Relaxed structures from a DFT study of HCl adsorbed on fluorinated bixbyite In2O3(111), with 3.4 bridging F per nm²

They can include metastable forms and reference structures, such as a clean host or a free molecule. Learned potentials proposed many of the starting structures, and made any amorphous part.

A slab (ClF12HIn48O66), relaxed in r2SCAN+rVV10 with the first 43 atoms held:
128
Lattice="14.3236 0 0 -7.1618 12.4046 0 0 0 26" pbc="T T F"
F 4.151 0.143 5.001
F 12.12 3.526 5
F 5.206 8.733 5
F -0.077 6.39 5.285
F 1.662 9.144 5.285
F -1.592 9.274 5.285
O 3.451 6.006 5.653
O -3.689 6.41 5.653
O 0.231 12.391 5.653
O 8.844 3.03 5.839
O 5.36 3.228 5.839
O 7.274 6.145 5.839
O 10.521 0.148 5.889
O 2.026 3.216 5.889
O 8.93 9.039 5.889
In -1.907 5.341 6.19
In 3.485 8.084 6.189
In -1.586 11.382 6.19
In 3.672 1.929 6.34
In 7.034 1.99 6.258
In 10.812 2.217 6.339
In 9.079 5.097 6.258
In 5.365 5.315 6.258
In 6.994 8.256 6.339
In -0.003 8.269 6.433
In 1.715 5.209 6.535
In -3.512 8.311 6.535
In 1.789 11.287 6.535
In 0.351 2.24 6.654
In -5.401 10.977 6.654
In 5.042 11.591 6.654
O 1.878 0.639 6.799
O 12.827 1.309 6.797
O 6.772 10.455 6.797
O -0.246 4.362 7.107
O 3.502 10.012 7.106
O -3.265 10.432 7.107
O 5.278 0.785 7.202
O 11.001 4.179 7.202
O 5.2 7.438 7.201
O -1.668 7.31 7.318
O 1.661 7.307 7.317
O -0.001 10.191 7.318
O 7.312 2.264 8.323
O 5.466 4.967 8.341
O 8.713 5.231 8.33
O 10.543 1.835 8.528
O 3.484 2.349 8.534
O 7.456 8.22 8.561
O 1.946 4.874 8.702
O -3.914 8.292 8.729
O 1.96 11.638 8.704
O 0.291 2.019 8.829
O -5.56 11.131 8.835
O 5.247 11.653 8.825
In 2.06 0.868 9.146
In 12.535 1.353 9.14
In 6.864 10.196 9.124
In 5.418 1.296 9.207
In 10.478 4.013 9.185
In 5.58 7.071 9.212
In 0.003 4.138 9.304
In -3.567 10.334 9.338
In 3.553 10.334 9.304
In 7.171 4.148 9.37
In 8.741 1.195 9.455
In 3.833 4.224 9.463
In 1.788 6.92 9.469
In 8.911 6.996 9.525
In -2.051 7.413 9.474
In 0.249 10.486 9.487
O -0.288 6.239 9.767
O 1.88 9.022 9.79
O -1.615 9.544 9.839
O -1.931 3.392 9.927
O 5.168 9.047 9.91
O -3.272 12.381 9.918
O 6.885 0.063 10.1
O 10.816 5.898 10.064
O 3.775 6.432 10.127
O 5.607 3.056 10.38
O 8.882 3.325 10.384
O 7.057 6.074 10.402
O 1.658 0.987 11.288
O 12.635 0.95 11.277
O 7.117 10.52 11.261
O 9.117 0.844 11.458
O 0.269 3.929 11.494
O 3.346 4.093 11.465
O 3.601 10.662 11.506
O 9.161 7.494 11.63
O -3.908 10.223 11.554
O -1.932 7.541 11.716
O 1.485 6.966 11.811
O 0.364 10.212 11.826
In -0.347 6.028 11.958
In 2.079 9.083 11.982
In -1.682 3.017 12.091
In 5.31 9.408 12.072
In -1.763 9.651 12.104
In -3.661 12.375 12.087
In -0.018 0.033 12.151
In 10.698 6.137 12.188
In 7.32 0.016 12.31
In 3.504 6.057 12.323
In 10.826 0.174 12.447
In 1.904 2.942 12.435
In 8.637 9.397 12.357
In 8.956 2.917 12.46
In 5.241 3.167 12.463
In 7.295 6.277 12.491
O -1.776 11.701 12.653
O -1.976 4.991 12.768
O 3.763 8.133 12.755
O 7.05 2.123 12.88
O 8.975 5.018 12.87
O 5.478 5.243 12.874
O 6.883 8.31 12.914
O 3.654 1.865 13.014
O 10.895 2.246 13.002
F 0.017 1.911 13.312
F -5.629 11.465 13.311
F 5.481 11.514 13.309
F 2.175 4.771 13.63
F 1.951 11.925 13.638
F -4.749 8.821 14.301
H -3.746 8.904 14.432
Cl -1.995 8.944 14.521

A slab (ClF12HIn48O66), relaxed in r2SCAN+rVV10 with the first 43 atoms held:
128
Lattice="14.3236 0 0 -7.1618 12.4046 0 0 0 26" pbc="T T F"
F 4.151 0.143 5.001
F 12.12 3.526 5
F 5.206 8.733 5
F -0.077 6.39 5.285
F 1.662 9.144 5.285
F -1.592 9.274 5.285
O 3.451 6.006 5.653
O -3.689 6.41 5.653
O 0.231 12.391 5.653
O 8.844 3.03 5.839
O 5.36 3.228 5.839
O 7.274 6.145 5.839
O 10.521 0.148 5.889
O 2.026 3.216 5.889
O 8.93 9.039 5.889
In -1.907 5.341 6.19
In 3.485 8.084 6.189
In -1.586 11.382 6.19
In 3.672 1.929 6.34
In 7.034 1.99 6.258
In 10.812 2.217 6.339
In 9.079 5.097 6.258
In 5.365 5.315 6.258
In 6.994 8.256 6.339
In -0.003 8.269 6.433
In 1.715 5.209 6.535
In -3.512 8.311 6.535
In 1.789 11.287 6.535
In 0.351 2.24 6.654
In -5.401 10.977 6.654
In 5.042 11.591 6.654
O 1.878 0.639 6.799
O 12.827 1.309 6.797
O 6.772 10.455 6.797
O -0.246 4.362 7.107
O 3.502 10.012 7.106
O -3.265 10.432 7.107
O 5.278 0.785 7.202
O 11.001 4.179 7.202
O 5.2 7.438 7.201
O -1.668 7.31 7.318
O 1.661 7.307 7.317
O -0.001 10.191 7.318
O 7.336 2.228 8.345
O 5.457 4.946 8.322
O 8.719 5.182 8.338
O 3.471 2.336 8.523
O 7.45 8.21 8.521
O 10.542 1.849 8.559
O 1.937 4.878 8.698
O -3.914 8.286 8.699
O 1.976 11.654 8.729
O 0.29 2.021 8.831
O -5.561 11.136 8.831
O 5.261 11.642 8.827
In 2.064 0.866 9.147
In 12.536 1.344 9.139
In 6.881 10.173 9.141
In 5.437 1.281 9.211
In 10.477 4.034 9.225
In 5.564 7.047 9.201
In 0.005 4.146 9.289
In -3.585 10.33 9.309
In 3.573 10.318 9.294
In 7.164 4.117 9.387
In 3.823 4.212 9.447
In 1.783 6.923 9.471
In 8.895 6.974 9.453
In -2.068 7.393 9.462
In 0.272 10.484 9.473
In 8.77 1.209 9.55
O -0.297 6.251 9.782
O 1.89 9.02 9.789
O -1.611 9.53 9.786
O -1.918 3.392 9.923
O 5.184 9.021 9.909
O -3.248 12.374 9.932
O 10.839 5.927 10.11
O 3.756 6.416 10.124
O 6.911 0.049 10.151
O 5.56 3.058 10.343
O 6.995 6.029 10.372
O 8.881 3.313 10.464
O 12.623 0.949 11.281
O 1.644 0.952 11.279
O 7.148 10.464 11.282
O 9.025 7.503 11.437
O 0.298 3.948 11.484
O 3.312 4.069 11.452
O -3.905 10.219 11.503
O 3.64 10.626 11.474
O 9.158 0.918 11.604
O 1.479 6.976 11.829
O -1.886 7.611 11.82
O 0.354 10.193 11.806
In -1.588 3.054 12.046
In -0.359 6.041 11.966
In 2.099 9.095 11.988
In -1.792 9.67 11.975
In 5.362 9.36 12.073
In -3.671 12.338 12.1
In 7.147 12.386 12.133
In 3.486 6.045 12.317
In 10.63 6.338 12.298
In 0.148 12.375 12.341
In 1.893 2.911 12.441
In 5.161 3.164 12.429
In 8.736 9.295 12.438
In 10.848 0.08 12.461
In 7.261 6.289 12.453
In 8.778 2.969 12.612
O 6.879 2.031 12.73
O -2.022 5.018 12.709
O 3.78 8.124 12.745
O 8.947 5.093 12.818
O 5.442 5.234 12.849
O -1.8 11.586 12.765
O 3.616 1.82 13.017
O 6.915 8.302 13.007
O 11.158 2.143 13.138
F 0.044 1.892 13.295
F -5.588 11.404 13.314
F 5.493 11.497 13.32
F 2.165 4.745 13.63
F -4.128 8.152 13.615
F 2.006 11.662 13.572
H 10.915 2.388 14.057
Cl 9.039 2.608 15.034

A slab (ClF12HIn48O66), relaxed in r2SCAN+rVV10 with the first 43 atoms held:
128
Lattice="14.3236 0 0 -7.1618 12.4046 0 0 0 26" pbc="T T F"
F 4.151 0.143 5.001
F 12.12 3.526 5
F 5.206 8.733 5
F -0.077 6.39 5.285
F 1.662 9.144 5.285
F -1.592 9.274 5.285
O 3.451 6.006 5.653
O -3.689 6.41 5.653
O 0.231 12.391 5.653
O 8.844 3.03 5.839
O 5.36 3.228 5.839
O 7.274 6.145 5.839
O 10.521 0.148 5.889
O 2.026 3.216 5.889
O 8.93 9.039 5.889
In -1.907 5.341 6.19
In 3.485 8.084 6.189
In -1.586 11.382 6.19
In 3.672 1.929 6.34
In 7.034 1.99 6.258
In 10.812 2.217 6.339
In 9.079 5.097 6.258
In 5.365 5.315 6.258
In 6.994 8.256 6.339
In -0.003 8.269 6.433
In 1.715 5.209 6.535
In -3.512 8.311 6.535
In 1.789 11.287 6.535
In 0.351 2.24 6.654
In -5.401 10.977 6.654
In 5.042 11.591 6.654
O 1.878 0.639 6.799
O 12.827 1.309 6.797
O 6.772 10.455 6.797
O -0.246 4.362 7.107
O 3.502 10.012 7.106
O -3.265 10.432 7.107
O 5.278 0.785 7.202
O 11.001 4.179 7.202
O 5.2 7.438 7.201
O -1.668 7.31 7.318
O 1.661 7.307 7.317
O -0.001 10.191 7.318
O 7.311 2.254 8.324
O 5.477 4.968 8.34
O 8.734 5.244 8.345
O 10.544 1.834 8.522
O 3.49 2.36 8.527
O 7.464 8.216 8.568
O 1.943 4.882 8.705
O -3.916 8.28 8.729
O 1.961 11.635 8.706
O 0.291 2.023 8.819
O -5.567 11.144 8.825
O 5.256 11.647 8.827
In 2.066 0.88 9.137
In 12.535 1.352 9.126
In 6.878 10.188 9.144
In 5.422 1.3 9.207
In 10.487 4.032 9.195
In 5.588 7.073 9.212
In 0.003 4.139 9.302
In -3.581 10.341 9.305
In 3.565 10.333 9.306
In 7.184 4.15 9.369
In 8.747 1.192 9.455
In 3.839 4.23 9.46
In 1.789 6.922 9.471
In -2.066 7.397 9.484
In 0.256 10.476 9.477
In 8.917 7.002 9.569
O -0.303 6.253 9.786
O 1.885 9.023 9.789
O -1.616 9.517 9.81
O -1.928 3.389 9.914
O 5.178 9.046 9.923
O -3.263 12.39 9.916
O 6.868 0.037 10.112
O 10.832 5.91 10.129
O 3.779 6.432 10.123
O 5.618 3.06 10.376
O 8.89 3.3 10.369
O 7.055 6.074 10.409
O 12.629 0.939 11.258
O 1.651 1.006 11.255
O 7.153 10.489 11.291
O 9.101 0.814 11.459
O 0.287 3.925 11.469
O 3.355 4.088 11.461
O -3.934 10.234 11.459
O 3.607 10.652 11.507
O 9.159 7.478 11.677
O 1.494 6.964 11.809
O 0.343 10.184 11.832
O -1.909 7.588 11.875
In -0.332 6.013 11.968
In 2.088 9.083 11.978
In -1.824 9.664 12.005
In -0.018 0.031 12.117
In -1.679 2.998 12.075
In 5.335 9.4 12.088
In -3.687 12.357 12.087
In 3.509 6.052 12.32
In 10.682 6.112 12.3
In 0.14 12.38 12.313
In 10.822 0.161 12.444
In 1.906 2.932 12.413
In 8.935 2.88 12.448
In 5.24 3.159 12.457
In 7.288 6.269 12.503
In 8.688 9.383 12.45
O -1.95 4.959 12.729
O -1.807 11.616 12.723
O 8.919 4.957 12.835
O 3.772 8.13 12.755
O 7.025 2.07 12.873
O 5.469 5.233 12.882
O 3.658 1.847 12.994
O 10.887 2.226 12.986
O 6.896 8.302 12.964
F 0.006 1.914 13.286
F 5.485 11.509 13.298
F -5.591 11.587 13.275
F 2.16 4.763 13.616
F 1.939 11.882 13.631
F -3.57 6.614 14.493
Cl -4.078 9.321 14.459
H -3.753 7.584 14.602

A slab (ClF12HIn48O66), relaxed in r2SCAN+rVV10 with the first 43 atoms held:
128
Lattice="14.3236 0 0 -7.1618 12.4046 0 0 0 26" pbc="T T F"
F 4.151 0.143 5.001
F 12.12 3.526 5
F 5.206 8.733 5
F -0.077 6.39 5.285
F 1.662 9.144 5.285
F -1.592 9.274 5.285
O 3.451 6.006 5.653
O -3.689 6.41 5.653
O 0.231 12.391 5.653
O 8.844 3.03 5.839
O 5.36 3.228 5.839
O 7.274 6.145 5.839
O 10.521 0.148 5.889
O 2.026 3.216 5.889
O 8.93 9.039 5.889
In -1.907 5.341 6.19
In 3.485 8.084 6.189
In -1.586 11.382 6.19
In 3.672 1.929 6.34
In 7.034 1.99 6.258
In 10.812 2.217 6.339
In 9.079 5.097 6.258
In 5.365 5.315 6.258
In 6.994 8.256 6.339
In -0.003 8.269 6.433
In 1.715 5.209 6.535
In -3.512 8.311 6.535
In 1.789 11.287 6.535
In 0.351 2.24 6.654
In -5.401 10.977 6.654
In 5.042 11.591 6.654
O 1.878 0.639 6.799
O 12.827 1.309 6.797
O 6.772 10.455 6.797
O -0.246 4.362 7.107
O 3.502 10.012 7.106
O -3.265 10.432 7.107
O 5.278 0.785 7.202
O 11.001 4.179 7.202
O 5.2 7.438 7.201
O -1.668 7.31 7.318
O 1.661 7.307 7.317
O -0.001 10.191 7.318
O 7.313 2.251 8.326
O 5.447 4.945 8.328
O 8.72 5.213 8.328
O 10.555 1.847 8.531
O 3.478 2.337 8.539
O 7.444 8.217 8.532
O 1.932 4.872 8.706
O -3.913 8.297 8.712
O 1.972 11.644 8.704
O 0.297 2.018 8.84
O -5.56 11.137 8.836
O 5.26 11.65 8.831
In 6.876 10.181 9.147
In 2.061 0.864 9.165
In 5.424 1.289 9.207
In 12.537 1.353 9.15
In 10.497 4.056 9.209
In 5.561 7.062 9.207
In 0 4.139 9.312
In -3.586 10.337 9.322
In 3.571 10.336 9.309
In 7.161 4.136 9.367
In 8.76 1.207 9.456
In 3.823 4.214 9.464
In 1.782 6.919 9.47
In 8.896 6.985 9.462
In -2.064 7.402 9.473
In 0.272 10.489 9.471
O -0.3 6.251 9.789
O 1.892 9.021 9.782
O -1.613 9.541 9.797
O -1.926 3.397 9.929
O 5.173 9.035 9.922
O -3.254 12.374 9.935
O 6.889 0.052 10.114
O 10.841 5.939 10.128
O 3.758 6.419 10.125
O 5.599 3.043 10.379
O 8.888 3.331 10.377
O 6.994 6.033 10.378
O 1.673 0.935 11.325
O 12.647 0.962 11.291
O 7.15 10.473 11.282
O 9.139 0.852 11.455
O 0.255 3.927 11.515
O 3.325 4.075 11.462
O 9.024 7.49 11.458
O 3.624 10.659 11.51
O -3.903 10.25 11.56
O 1.485 6.965 11.823
O -1.877 7.637 11.832
O 0.387 10.206 11.816
In -0.356 6.034 11.974
In 2.111 9.079 11.968
In -1.759 9.697 11.982
In -1.706 3.062 12.098
In 5.355 9.393 12.089
In -3.619 12.368 12.109
In 7.14 12.395 12.155
In 7.358 0.018 12.31
In 3.497 6.042 12.321
In 10.641 6.354 12.325
In 10.844 0.183 12.442
In 1.896 2.92 12.446
In 8.724 9.294 12.449
In 8.968 2.965 12.457
In 5.25 3.17 12.46
In 7.276 6.282 12.459
O -2.025 5.059 12.744
O 3.788 8.121 12.745
O -1.733 11.642 12.711
O 7.066 2.123 12.867
O 8.961 5.06 12.871
O 5.46 5.237 12.873
O 3.676 1.856 13.007
O 10.895 2.26 13.008
O 6.906 8.298 13.003
F 0.052 1.883 13.322
F 5.475 11.516 13.324
F -5.748 11.332 13.417
F 2.173 4.746 13.64
F -4.164 8.124 13.648
F 1.96 11.922 13.636
H -4.781 11.495 15.106
Cl -3.549 11.628 15.454

A slab (ClF12HIn48O66), relaxed in r2SCAN+rVV10 with the first 43 atoms held:
128
Lattice="14.3236 0 0 -7.1618 12.4046 0 0 0 26" pbc="T T F"
F 4.151 0.143 5.001
F 12.12 3.526 5
F 5.206 8.733 5
F -0.077 6.39 5.285
F 1.662 9.144 5.285
F -1.592 9.274 5.285
O 3.451 6.006 5.653
O -3.689 6.41 5.653
O 0.231 12.391 5.653
O 8.844 3.03 5.839
O 5.36 3.228 5.839
O 7.274 6.145 5.839
O 10.521 0.148 5.889
O 2.026 3.216 5.889
O 8.93 9.039 5.889
In -1.907 5.341 6.19
In 3.485 8.084 6.189
In -1.586 11.382 6.19
In 3.672 1.929 6.34
In 7.034 1.99 6.258
In 10.812 2.217 6.339
In 9.079 5.097 6.258
In 5.365 5.315 6.258
In 6.994 8.256 6.339
In -0.003 8.269 6.433
In 1.715 5.209 6.535
In -3.512 8.311 6.535
In 1.789 11.287 6.535
In 0.351 2.24 6.654
In -5.401 10.977 6.654
In 5.042 11.591 6.654
O 1.878 0.639 6.799
O 12.827 1.309 6.797
O 6.772 10.455 6.797
O -0.246 4.362 7.107
O 3.502 10.012 7.106
O -3.265 10.432 7.107
O 5.278 0.785 7.202
O 11.001 4.179 7.202
O 5.2 7.438 7.201
O -1.668 7.31 7.318
O 1.661 7.307 7.317
O -0.001 10.191 7.318
O 7.311 2.248 8.328
O 5.442 4.946 8.331
O 8.72 5.211 8.328
O 10.552 1.849 8.534
O 3.479 2.341 8.538
O 7.446 8.216 8.533
O 1.934 4.873 8.711
O -3.912 8.29 8.708
O 1.969 11.648 8.705
O 0.293 2.019 8.835
O -5.563 11.14 8.835
O 5.26 11.647 8.828
In 12.534 1.352 9.146
In 6.878 10.18 9.145
In 2.059 0.872 9.161
In 5.418 1.29 9.207
In 10.5 4.053 9.21
In 5.562 7.062 9.207
In 0.008 4.132 9.322
In -3.584 10.332 9.311
In 3.573 10.337 9.308
In 7.159 4.137 9.364
In 8.756 1.208 9.463
In 3.82 4.213 9.478
In 1.778 6.922 9.473
In 8.898 6.983 9.465
In -2.062 7.396 9.472
In 0.271 10.492 9.47
O -0.301 6.24 9.79
O 1.892 9.028 9.78
O -1.607 9.534 9.789
O -1.92 3.397 9.936
O 5.178 9.037 9.928
O -3.262 12.372 9.928
O 6.874 0.049 10.125
O 10.84 5.935 10.127
O 3.76 6.42 10.127
O 5.598 3.046 10.378
O 8.887 3.331 10.378
O 6.996 6.035 10.378
O 12.63 0.944 11.274
O 1.664 0.975 11.312
O 7.166 10.47 11.286
O 9.12 0.849 11.463
O 0.269 3.924 11.545
O 3.327 4.073 11.485
O 9.027 7.482 11.467
O -3.893 10.222 11.52
O 3.623 10.661 11.508
O 1.482 6.985 11.805
O -1.873 7.63 11.828
O 0.376 10.214 11.821
In -0.348 6.031 11.976
In 2.108 9.09 11.966
In -1.765 9.692 11.973
In -1.703 3.051 12.104
In 5.361 9.399 12.095
In -3.659 12.353 12.09
In 7.148 12.397 12.128
In 7.331 0.013 12.32
In 3.512 6.061 12.316
In 10.648 6.346 12.322
In 10.837 0.181 12.433
In 8.74 9.3 12.444
In 1.904 2.934 12.51
In 8.963 2.958 12.458
In 5.248 3.17 12.457
In 7.285 6.285 12.459
O -2.02 5.054 12.747
O 3.789 8.136 12.749
O -1.776 11.624 12.75
O 7.059 2.117 12.876
O 8.966 5.054 12.876
O 5.473 5.24 12.873
O 3.689 1.835 13
O 10.891 2.253 13.008
O 6.919 8.308 13.008
F -0.044 1.846 13.297
F -5.584 11.416 13.338
F 5.496 11.499 13.313
F 2.197 4.866 13.632
F -4.141 8.147 13.643
F 1.956 11.913 13.636
Cl 1.772 2.726 15.56
H 1.392 1.506 15.677

A slab (ClF12HIn48O66), relaxed in r2SCAN+rVV10 with the first 43 atoms held:
128
Lattice="14.3236 0 0 -7.1618 12.4046 0 0 0 26" pbc="T T F"
F 4.151 0.143 5.001
F 12.12 3.526 5
F 5.206 8.733 5
F -0.077 6.39 5.285
F 1.662 9.144 5.285
F -1.592 9.274 5.285
O 3.451 6.006 5.653
O -3.689 6.41 5.653
O 0.231 12.391 5.653
O 8.844 3.03 5.839
O 5.36 3.228 5.839
O 7.274 6.145 5.839
O 10.521 0.148 5.889
O 2.026 3.216 5.889
O 8.93 9.039 5.889
In -1.907 5.341 6.19
In 3.485 8.084 6.189
In -1.586 11.382 6.19
In 3.672 1.929 6.34
In 7.034 1.99 6.258
In 10.812 2.217 6.339
In 9.079 5.097 6.258
In 5.365 5.315 6.258
In 6.994 8.256 6.339
In -0.003 8.269 6.433
In 1.715 5.209 6.535
In -3.512 8.311 6.535
In 1.789 11.287 6.535
In 0.351 2.24 6.654
In -5.401 10.977 6.654
In 5.042 11.591 6.654
O 1.878 0.639 6.799
O 12.827 1.309 6.797
O 6.772 10.455 6.797
O -0.246 4.362 7.107
O 3.502 10.012 7.106
O -3.265 10.432 7.107
O 5.278 0.785 7.202
O 11.001 4.179 7.202
O 5.2 7.438 7.201
O -1.668 7.31 7.318
O 1.661 7.307 7.317
O -0.001 10.191 7.318
O 7.318 2.246 8.322
O 5.459 4.93 8.313
O 8.713 5.2 8.319
O 10.559 1.85 8.541
O 3.476 2.334 8.535
O 7.441 8.224 8.522
O 1.928 4.87 8.71
O -3.912 8.281 8.707
O 1.974 11.648 8.706
O 0.292 2.048 8.849
O -5.554 11.132 8.845
O 5.256 11.648 8.832
In 12.546 1.35 9.134
In 2.057 0.868 9.163
In 5.417 1.283 9.207
In 10.48 4.034 9.2
In 5.578 7.065 9.198
In 6.877 10.188 9.153
In -0.009 4.182 9.333
In -3.562 10.321 9.346
In 3.564 10.329 9.329
In 7.152 4.125 9.358
In 8.881 6.979 9.429
In 8.754 1.198 9.462
In 3.83 4.213 9.452
In 1.816 6.923 9.461
In -2.074 7.385 9.467
In 0.276 10.489 9.482
O -0.31 6.262 9.829
O 1.907 9.024 9.793
O -1.597 9.527 9.827
O 5.187 9.04 9.932
O -3.266 12.372 9.945
O -1.927 3.407 9.951
O 6.886 0.073 10.121
O 10.802 5.897 10.14
O 3.813 6.387 10.094
O 5.594 3.038 10.376
O 8.874 3.326 10.374
O 6.998 6.019 10.37
O 12.658 0.938 11.274
O 1.653 0.99 11.31
O 7.151 10.484 11.301
O 8.95 7.543 11.41
O 9.146 0.873 11.471
O 3.32 4.059 11.453
O 3.621 10.652 11.542
O 0.186 4.034 11.613
O -3.865 10.204 11.562
O 1.613 6.907 11.661
O -2.006 7.558 11.706
O 0.417 10.268 11.742
In 2.064 9.04 12.032
In -1.658 2.992 12.057
In -0.292 6.204 12.067
In 5.337 9.392 12.099
In -1.681 9.62 12.063
In -3.628 12.331 12.112
In -7.159 12.398 12.164
In 7.343 0.015 12.316
In 3.53 6.038 12.294
In 10.537 6.429 12.255
In 10.843 0.178 12.448
In 1.892 2.938 12.447
In 8.964 2.965 12.442
In 7.249 6.303 12.446
In 8.716 9.333 12.442
In 5.238 3.149 12.454
O 3.79 8.114 12.759
O -1.744 11.599 12.76
O 7.066 2.125 12.873
O -2.068 5.075 12.942
O 8.962 5.082 12.857
O 5.468 5.22 12.868
O 3.668 1.831 13.008
O 10.929 2.302 12.989
O 6.903 8.317 13.021
F 0.023 1.906 13.32
F -5.578 11.421 13.342
F 5.5 11.568 13.345
F 2.182 4.741 13.639
F -4.206 8.102 13.641
F 1.967 11.969 13.657
H -2.082 5 13.907
Cl -0.086 8.024 13.948
